Relaxed surfaces of ZrNTa (P4/nmm)

Miller indices refer to the conventional cell with roughly a = 3.3 Å, c = 15.9 Å. A slab's termination, or an adsorbate's site, needn't be the most stable one. Unless it was free, the lattice is the bulk crystal's, which may come from another functional.

A (001) slab (4 N, 4 Ta and 4 Zr atoms), relaxed in r2SCAN:
12
Lattice="3.2786 0 0 0 3.2786 0 0 0 28.6276" pbc="T T F"
N 0.82 0.82 7.496
Zr 2.459 2.459 7.637
N 2.459 2.459 9.705
Zr 0.82 0.82 9.876
Ta 2.459 2.459 11.887
Ta 0.82 0.82 13.496
Ta 2.459 2.459 15.131
Ta 0.82 0.82 16.74
Zr 2.459 2.459 18.752
N 0.82 0.82 18.922
Zr 0.82 0.82 20.991
N 2.459 2.459 21.132
